Computed properties of La4Sc4Ge4CN (Cmmm)

This crystal was derived from La2Sc2Ge2N (I4/mmm; itself a constructed crystal) by replacing 50% of the N by C in an ordered pattern.

VASP relaxed the cell in r2SCAN, with PBE PAW potentials (C, N, Sc_sv, Ge_d, La), a 520 eV cutoff, Gaussian smearing of 0.1 eV. A copy was also relaxed with PBEsol (VASP) and the machine-learned potential PET-OMAD-S.

Computing times, on virtual CPUs of a shared Intel Xeon server
Method | k-points | One run
r2SCAN (VASP) | 5×5×5 | 4.3 min on 16 CPUs
PBEsol (VASP) | 5×5×5 | 3.5 min on 12 CPUs
PET-OMAD-S | n/a | under 1 s on 1 CPU
One run is the wall time to compute the 14-atom cell from scratch, at fixed geometry with those k-points, plus any analysis of its bands, orbitals and charges, which differs between methods.

The formation energy's elemental references include diamond-cubic C. The density of states is a broadened average over interpolated bands, and can be 20% or more from the value at the Fermi level itself.

Property | r2SCAN | PBEsol | PET-OMAD-S
Formation energy (eV/atom) | −1.179 | −1.058 | −1.031
Volume per atom (Å³) | 22.64 | 21.87 | 22.00
Bulk modulus (GPa) | n/a | n/a | 68
Density of states within 0.4 eV of E_F (states/eV per atom) | 0.49 | 0.50 | n/a

It has no band gap in r2SCAN, and the states at the Fermi level are mainly La d and Sc d.

At 0 K, PET-OMAD-S finds no imaginary vibration in a supercell of 56 atoms. Its r2SCAN energy of mixing from La2Sc2Ge2N and La2Sc2Ge2C in the I4/mmm structure is −4 meV/atom.

data_La4Sc4Ge4CN
_symmetry_space_group_name_H-M 'Cmmm'
_symmetry_Int_Tables_number 65
_cell_length_a 6.294
_cell_length_b 16.004
_cell_length_c 6.294
_cell_angle_alpha 90
_cell_angle_beta 90
_cell_angle_gamma 90
loop_
_atom_site_label
_atom_site_fract_x
_atom_site_fract_y
_atom_site_fract_z
C1 0 0 0
N1 0 0.5 0.5
Sc1 0.2515 0 0.2515
Ge1 0 0.3755 0
Ge2 0 0.1256 0.5
La1 0 0.1647 0
La2 0 0.3342 0.5